Relaxed structures from a DFT study of interstitial Cl at the Lomer edge dislocation in Si (Fd-3m)

They can include metastable forms and reference structures, such as a clean host or a free molecule. Learned potentials proposed many of the starting structures, and made any amorphous part.

The defect in the dipole's cell (ClSi560, charge -1), relaxed in r2SCAN:
561
Lattice="19.118 -19.3038 -1.9265 19.1181 19.3038 1.9234 0 0 15.3992" pbc="T T T"
Si 19.237 -17.244 -0.007
Si 21.246 -15.86 -0.005
Si 17.433 -15.828 -0.009
Si 15.902 -11.68 -0.003
Si 19.641 -11.736 -0.004
Si 23.482 -11.728 -0.004
Si 12.126 -11.565 -0.004
Si 25.459 -10.359 -0.004
Si 14.052 -10.301 -0.003
Si 17.792 -10.319 -0.002
Si 21.563 -10.343 -0.005
Si 8.279 -6.48 -0.001
Si 12.12 -6.478 -0.002
Si 15.83 -6.314 -0.003
Si 19.533 -6.198 -0.005
Si 23.389 -6.172 -0.007
Si 27.346 -6.027 -0.001
Si 31.272 -6.024 0.001
Si 10.199 -5.244 -0.001
Si 6.497 -5.03 -0.002
Si 13.902 -5.027 -0.002
Si 17.581 -4.818 -0.004
Si 21.392 -4.805 -0.006
Si 25.276 -4.744 -0.008
Si 33.347 -4.742 -0.006
Si 29.31 -4.555 0.004
Si 9.013 -1.248 -0.002
Si 11.394 -1.245 -0.001
Si 5.428 -0.767 -0.001
Si 14.98 -0.765 -0.002
Si 1.562 -0.71 -0.002
Si 18.833 -0.714 -0.002
Si 22.686 -0.679 -0.005
Si 35.93 -0.665 -0.005
Si 26.614 -0.554 -0.004
Si 31.992 -0.542 -0.006
Si 18.945 -18.589 1.923
Si 17.601 -14.479 1.923
Si 21.415 -14.491 1.922
Si 19.551 -13.102 1.922
Si 23.413 -13.129 1.922
Si 15.841 -12.993 1.924
Si 10.195 -9.02 1.924
Si 14.052 -9.017 1.923
Si 17.789 -8.984 1.923
Si 21.557 -8.954 1.921
Si 25.452 -8.925 1.922
Si 29.31 -8.913 1.923
Si 8.262 -7.755 1.924
Si 12.128 -7.754 1.924
Si 15.896 -7.627 1.923
Si 19.633 -7.562 1.922
Si 23.473 -7.567 1.921
Si 27.377 -7.472 1.922
Si 10.202 -3.997 1.924
Si 6.595 -3.729 1.923
Si 13.811 -3.725 1.923
Si 17.384 -3.462 1.92
Si 21.192 -3.438 1.918
Si 25.119 -3.352 1.914
Si 33.499 -3.349 1.918
Si 29.303 -3.089 1.934
Si 8.514 -2.482 1.923
Si 11.89 -2.482 1.924
Si 5.004 -2.1 1.925
Si 15.404 -2.098 1.923
Si 19.188 -2.053 1.926
Si 23.027 -2.024 1.921
Si 35.61 -2.018 1.92
Si 26.991 -1.892 1.925
Si 31.628 -1.886 1.922
Si 7.957 1.897 1.923
Si 12.442 1.899 1.924
Si 3.965 2.024 1.922
Si 16.418 2.032 1.923
Si 20.251 2.064 1.919
Si 24.022 2.119 1.903
Si 34.575 2.115 1.903
Si 27.552 2.492 1.862
Si 31.046 2.498 1.862
Si 10.202 3.117 1.923
Si 6.065 3.347 1.922
Si 14.331 3.352 1.925
Si 18.257 3.446 1.924
Si 22.056 3.476 1.917
Si 25.63 3.739 1.907
Si 32.971 3.741 1.908
Si 8.264 7.492 1.924
Si 12.125 7.494 1.925
Si 16.021 7.579 1.925
Si 19.859 7.57 1.925
Si 23.597 7.621 1.922
Si 27.374 7.738 1.921
Si 10.196 8.94 1.925
Si 14.05 8.946 1.925
Si 17.941 8.964 1.925
Si 21.71 8.984 1.924
Si 25.448 9 1.922
Si 29.309 9.001 1.923
Si 23.688 12.986 1.922
Si 16.118 13.137 1.922
Si 19.983 13.105 1.922
Si 18.122 14.495 1.921
Si 21.938 14.482 1.922
Si 29.298 3.944 1.973
Si 21.245 -15.86 3.85
Si 15.902 -11.68 3.85
Si 19.641 -11.736 3.848
Si 23.482 -11.728 3.847
Si 25.458 -10.36 3.847
Si 14.052 -10.301 3.85
Si 17.792 -10.319 3.848
Si 21.562 -10.343 3.846
Si 8.279 -6.48 3.85
Si 12.12 -6.478 3.849
Si 15.83 -6.313 3.849
Si 19.532 -6.196 3.847
Si 23.389 -6.168 3.845
Si 27.341 -6.027 3.846
Si 31.274 -6.022 3.848
Si 10.198 -5.244 3.849
Si 6.497 -5.029 3.849
Si 13.902 -5.026 3.849
Si 17.58 -4.816 3.847
Si 21.39 -4.8 3.847
Si 25.276 -4.737 3.845
Si 33.346 -4.737 3.848
Si 29.307 -4.562 3.847
Si 9.015 -1.252 3.849
Si 11.392 -1.248 3.85
Si 5.447 -0.77 3.85
Si 14.962 -0.766 3.848
Si 18.783 -0.719 3.849
Si 22.558 -0.7 3.847
Si 36.061 -0.691 3.847
Si 26.267 -0.636 3.846
Si 32.326 -0.617 3.847
Cl 29.303 0.08 3.847
Si 7.571 0.546 3.849
Si 12.836 0.551 3.85
Si 3.651 0.67 3.849
Si 20.56 0.725 3.85
Si 24.284 0.792 3.849
Si 34.319 0.779 3.846
Si 27.463 1.292 3.846
Si 31.115 1.302 3.848
Si 10.198 4.58 3.849
Si 6.186 4.746 3.848
Si 25.581 5.023 3.848
Si 33.029 5.026 3.847
Si 29.305 5.249 3.848
Si 8.242 6.046 3.849
Si 12.154 6.05 3.85
Si 23.651 6.309 3.849
Si 27.371 6.466 3.848
Si 31.238 6.467 3.847
Si 21.719 10.319 3.849
Si 25.456 10.285 3.848
Si 16.034 11.74 3.85
Si 19.876 11.742 3.849
Si 23.613 11.674 3.848
Si 22.138 15.838 3.847
Si 18.321 15.862 3.845
Si 20.336 17.251 3.848
Si 19.237 -17.244 3.853
Si 17.433 -15.828 3.854
Si 12.126 -11.565 3.851
Si 1.612 -0.717 3.85
Si 16.75 0.685 3.85
Si 14.205 4.749 3.851
Si 18.084 4.813 3.851
Si 21.89 4.822 3.85
Si 16.093 6.181 3.851
Si 19.946 6.206 3.851
Si 14.051 10.38 3.85
Si 17.949 10.353 3.85
Si 12.13 11.834 3.85
Si 29.298 3.944 5.722
Si 18.873 -18.59 5.775
Si 17.604 -14.477 5.78
Si 21.415 -14.491 5.775
Si 19.552 -13.101 5.775
Si 23.413 -13.129 5.773
Si 15.847 -12.987 5.78
Si 10.195 -9.021 5.774
Si 14.052 -9.016 5.774
Si 17.788 -8.985 5.774
Si 21.557 -8.953 5.771
Si 25.452 -8.925 5.771
Si 29.31 -8.913 5.771
Si 8.263 -7.756 5.774
Si 12.127 -7.754 5.774
Si 15.896 -7.627 5.774
Si 19.633 -7.563 5.772
Si 23.473 -7.567 5.771
Si 27.377 -7.472 5.771
Si 10.202 -3.998 5.775
Si 6.595 -3.729 5.776
Si 13.811 -3.725 5.775
Si 17.383 -3.463 5.775
Si 21.191 -3.438 5.774
Si 25.119 -3.352 5.776
Si 33.499 -3.349 5.778
Si 29.302 -3.087 5.759
Si 8.514 -2.483 5.775
Si 11.889 -2.482 5.776
Si 5.004 -2.101 5.775
Si 15.404 -2.098 5.774
Si 19.188 -2.054 5.772
Si 23.026 -2.023 5.774
Si 35.61 -2.018 5.774
Si 26.991 -1.891 5.768
Si 31.628 -1.885 5.773
Si 7.957 1.897 5.775
Si 12.442 1.899 5.776
Si 3.965 2.024 5.776
Si 16.418 2.032 5.777
Si 20.251 2.065 5.779
Si 24.021 2.119 5.795
Si 34.575 2.115 5.79
Si 27.552 2.492 5.831
Si 31.047 2.498 5.835
Si 10.202 3.117 5.776
Si 6.065 3.347 5.774
Si 14.331 3.352 5.778
Si 18.257 3.446 5.779
Si 22.055 3.477 5.785
Si 25.63 3.739 5.789
Si 32.971 3.741 5.787
Si 8.263 7.492 5.774
Si 12.125 7.493 5.775
Si 16.022 7.579 5.776
Si 19.859 7.57 5.776
Si 23.598 7.621 5.775
Si 27.374 7.738 5.775
Si 10.196 8.939 5.774
Si 14.05 8.945 5.776
Si 17.941 8.964 5.776
Si 21.71 8.984 5.774
Si 25.448 9.001 5.775
Si 29.309 9.001 5.771
Si 23.687 12.987 5.773
Si 16.117 13.14 5.775
Si 19.983 13.108 5.775
Si 18.123 14.499 5.774
Si 21.938 14.484 5.774
Si 19.217 -17.247 7.7
Si 21.233 -15.864 7.698
Si 17.407 -15.84 7.699
Si 15.903 -11.679 7.704
Si 19.641 -11.735 7.699
Si 23.482 -11.727 7.697
Si 12.118 -11.578 7.691
Si 25.458 -10.359 7.697
Si 14.044 -10.31 7.694
Si 17.792 -10.318 7.701
Si 21.563 -10.342 7.697
Si 8.279 -6.481 7.701
Si 12.119 -6.479 7.7
Si 15.828 -6.316 7.701
Si 19.532 -6.197 7.697
Si 23.389 -6.172 7.698
Si 27.345 -6.026 7.692
Si 31.271 -6.023 7.694
Si 10.199 -5.245 7.7
Si 6.497 -5.031 7.701
Si 13.901 -5.028 7.7
Si 17.58 -4.819 7.699
Si 21.392 -4.804 7.698
Si 25.276 -4.743 7.699
Si 33.346 -4.741 7.702
Si 29.309 -4.554 7.689
Si 9.013 -1.248 7.699
Si 11.394 -1.245 7.7
Si 5.427 -0.767 7.701
Si 14.979 -0.765 7.699
Si 1.562 -0.71 7.701
Si 18.833 -0.713 7.698
Si 22.685 -0.679 7.698
Si 35.93 -0.665 7.7
Si 26.614 -0.553 7.698
Si 31.992 -0.542 7.701
Si 7.56 0.545 7.699
Si 12.846 0.551 7.7
Si 3.623 0.67 7.7
Si 16.777 0.683 7.7
Si 20.631 0.722 7.7
Si 24.48 0.772 7.702
Si 34.125 0.771 7.702
Si 28.105 1.211 7.711
Si 30.495 1.216 7.713
Si 10.198 4.581 7.7
Si 6.186 4.746 7.699
Si 14.205 4.75 7.702
Si 18.084 4.814 7.703
Si 21.886 4.826 7.709
Si 25.572 5.033 7.714
Si 33.038 5.034 7.713
Si 29.304 5.191 7.671
Si 8.242 6.046 7.7
Si 12.153 6.05 7.701
Si 16.093 6.181 7.703
Si 19.943 6.208 7.705
Si 23.645 6.315 7.705
Si 27.388 6.446 7.689
Si 31.221 6.445 7.687
Si 21.72 10.318 7.7
Si 25.456 10.285 7.7
Si 14.051 10.381 7.699
Si 17.949 10.353 7.701
Si 16.035 11.74 7.701
Si 19.877 11.742 7.7
Si 23.613 11.674 7.699
Si 12.13 11.834 7.698
Si 22.138 15.837 7.701
Si 18.321 15.863 7.703
Si 20.336 17.25 7.699
Si 18.864 -18.593 9.623
Si 17.593 -14.484 9.622
Si 21.411 -14.492 9.622
Si 19.545 -13.105 9.622
Si 23.41 -13.13 9.621
Si 15.83 -13.001 9.623
Si 10.196 -9.025 9.624
Si 14.045 -9.027 9.624
Si 17.79 -8.982 9.623
Si 21.558 -8.953 9.622
Si 25.455 -8.923 9.621
Si 29.311 -8.912 9.621
Si 8.264 -7.758 9.625
Si 12.126 -7.757 9.624
Si 15.89 -7.634 9.624
Si 19.634 -7.561 9.622
Si 23.474 -7.568 9.623
Si 27.38 -7.47 9.62
Si 10.202 -3.996 9.624
Si 6.592 -3.727 9.624
Si 13.813 -3.724 9.624
Si 17.392 -3.46 9.622
Si 21.207 -3.435 9.621
Si 25.146 -3.342 9.62
Si 33.47 -3.338 9.623
Si 29.303 -3.1 9.619
Si 8.513 -2.481 9.624
Si 11.89 -2.481 9.625
Si 4.997 -2.101 9.625
Si 15.41 -2.099 9.623
Si 19.201 -2.055 9.623
Si 23.051 -2.026 9.621
Si 35.58 -2.02 9.622
Si 27.043 -1.899 9.621
Si 31.571 -1.896 9.622
Si 7.953 1.897 9.624
Si 12.447 1.898 9.625
Si 3.955 2.023 9.625
Si 16.43 2.03 9.625
Si 20.274 2.059 9.626
Si 24.065 2.101 9.627
Si 34.538 2.103 9.626
Si 27.609 2.468 9.625
Si 30.996 2.47 9.626
Si 10.203 3.117 9.625
Si 6.059 3.346 9.623
Si 14.337 3.35 9.626
Si 18.271 3.442 9.627
Si 22.085 3.462 9.627
Si 25.679 3.708 9.623
Si 32.926 3.711 9.623
Si 29.302 3.978 9.619
Si 8.263 7.493 9.624
Si 12.125 7.495 9.625
Si 16.021 7.58 9.627
Si 19.859 7.571 9.629
Si 23.597 7.623 9.63
Si 27.382 7.726 9.616
Si 10.196 8.941 9.624
Si 14.05 8.947 9.626
Si 17.941 8.965 9.628
Si 21.71 8.986 9.627
Si 25.455 8.993 9.62
Si 29.309 8.999 9.621
Si 23.689 12.985 9.626
Si 16.117 13.138 9.627
Si 19.983 13.107 9.626
Si 18.122 14.496 9.627
Si 21.938 14.481 9.626
Si 19.217 -17.247 11.545
Si 21.233 -15.864 11.546
Si 17.407 -15.84 11.545
Si 15.902 -11.68 11.542
Si 19.64 -11.736 11.544
Si 23.483 -11.726 11.545
Si 25.46 -10.359 11.545
Si 17.792 -10.319 11.545
Si 21.562 -10.344 11.544
Si 8.279 -6.481 11.549
Si 12.12 -6.479 11.548
Si 15.83 -6.315 11.546
Si 19.536 -6.195 11.547
Si 23.395 -6.167 11.545
Si 27.346 -6.029 11.546
Si 31.27 -6.025 11.547
Si 10.198 -5.244 11.549
Si 6.496 -5.03 11.549
Si 13.902 -5.027 11.549
Si 17.582 -4.818 11.546
Si 21.397 -4.802 11.547
Si 25.284 -4.737 11.546
Si 33.337 -4.734 11.548
Si 29.308 -4.562 11.547
Si 9.012 -1.248 11.548
Si 11.394 -1.244 11.55
Si 5.424 -0.767 11.549
Si 14.983 -0.765 11.548
Si 1.555 -0.71 11.549
Si 18.839 -0.714 11.548
Si 22.698 -0.679 11.547
Si 35.917 -0.666 11.547
Si 26.636 -0.553 11.547
Si 31.968 -0.545 11.547
Si 7.558 0.545 11.549
Si 12.848 0.55 11.549
Si 3.618 0.668 11.549
Si 16.781 0.681 11.55
Si 20.64 0.718 11.549
Si 24.498 0.765 11.549
Si 34.107 0.765 11.546
Si 28.107 1.227 11.546
Si 30.494 1.232 11.548
Si 10.198 4.581 11.549
Si 6.184 4.746 11.548
Si 21.9 4.817 11.55
Si 25.595 5.013 11.547
Si 33.017 5.015 11.547
Si 29.306 5.227 11.547
Si 8.242 6.046 11.548
Si 12.155 6.05 11.55
Si 23.663 6.3 11.548
Si 27.382 6.458 11.547
Si 31.229 6.459 11.547
Si 21.718 10.322 11.55
Si 25.463 10.276 11.548
Si 14.05 10.382 11.549
Si 23.618 11.668 11.549
Si 12.129 11.836 11.548
Si 22.129 15.841 11.549
Si 18.303 15.869 11.549
Si 20.321 17.25 11.548
Si 12.119 -11.578 11.555
Si 14.044 -10.311 11.552
Si 14.208 4.749 11.55
Si 18.09 4.811 11.55
Si 16.097 6.179 11.551
Si 19.953 6.201 11.55
Si 17.948 10.354 11.552
Si 16.033 11.74 11.552
Si 19.876 11.743 11.551
Si 18.874 -18.59 13.47
Si 17.604 -14.478 13.465
Si 21.416 -14.491 13.469
Si 19.552 -13.101 13.468
Si 23.414 -13.129 13.469
Si 15.847 -12.987 13.467
Si 10.195 -9.022 13.473
Si 14.052 -9.017 13.471
Si 17.788 -8.986 13.471
Si 21.558 -8.955 13.469
Si 25.454 -8.924 13.471
Si 29.311 -8.913 13.472
Si 8.263 -7.756 13.474
Si 12.127 -7.755 13.473
Si 15.896 -7.628 13.471
Si 19.633 -7.564 13.47
Si 23.474 -7.569 13.468
Si 27.38 -7.471 13.472
Si 10.202 -3.997 13.473
Si 6.592 -3.727 13.473
Si 13.813 -3.724 13.473
Si 17.391 -3.461 13.471
Si 21.208 -3.435 13.47
Si 25.147 -3.342 13.47
Si 33.47 -3.338 13.473
Si 29.302 -3.101 13.474
Si 8.513 -2.482 13.473
Si 11.89 -2.481 13.474
Si 4.997 -2.101 13.474
Si 15.41 -2.099 13.473
Si 19.2 -2.055 13.473
Si 23.051 -2.026 13.473
Si 35.58 -2.019 13.472
Si 27.043 -1.899 13.472
Si 31.57 -1.896 13.472
Si 7.953 1.897 13.473
Si 12.447 1.899 13.474
Si 3.955 2.023 13.473
Si 16.43 2.03 13.474
Si 20.274 2.059 13.472
Si 24.065 2.101 13.47
Si 34.538 2.103 13.466
Si 27.609 2.468 13.467
Si 30.996 2.47 13.469
Si 10.203 3.117 13.473
Si 6.06 3.346 13.472
Si 14.337 3.35 13.475
Si 18.271 3.442 13.475
Si 22.086 3.462 13.474
Si 25.679 3.708 13.472
Si 32.926 3.711 13.471
Si 29.302 3.977 13.475
Si 8.264 7.493 13.472
Si 12.125 7.494 13.473
Si 16.021 7.58 13.474
Si 19.859 7.57 13.472
Si 23.598 7.622 13.467
Si 27.382 7.726 13.479
Si 10.197 8.941 13.473
Si 14.05 8.946 13.474
Si 17.942 8.963 13.473
Si 21.71 8.984 13.47
Si 25.456 8.992 13.476
Si 29.31 8.998 13.474
Si 23.687 12.986 13.471
Si 16.111 13.143 13.475
Si 19.979 13.11 13.475
Si 18.116 14.5 13.474
Si 21.935 14.483 13.472
Si 7.561 0.545 15.398
Si 12.846 0.551 15.398
Si 3.623 0.669 15.398
Si 16.777 0.683 15.399
Si 20.631 0.722 15.398
Si 24.481 0.772 15.395
Si 34.125 0.771 15.39
Si 28.105 1.211 15.381
Si 30.495 1.216 15.382
Si 10.198 4.581 15.398
Si 6.186 4.746 15.397
Si 14.205 4.75 15.399
Si 18.083 4.813 15.398
Si 21.887 4.825 15.392
Si 25.573 5.032 15.381
Si 33.038 5.034 15.382
Si 29.304 5.19 15.423
Si 8.243 6.047 15.397
Si 12.153 6.051 15.398
Si 16.093 6.181 15.399
Si 19.944 6.207 15.397
Si 23.645 6.314 15.392
Si 27.388 6.445 15.406
Si 31.221 6.445 15.407
Si 21.72 10.317 15.396
Si 25.457 10.285 15.396
Si 14.05 10.381 15.399
Si 17.949 10.352 15.398
Si 16.034 11.739 15.397
Si 19.877 11.74 15.397
Si 23.613 11.673 15.396
Si 12.129 11.835 15.399
Si 22.129 15.84 15.397
Si 18.302 15.869 15.398
Si 20.321 17.249 15.397
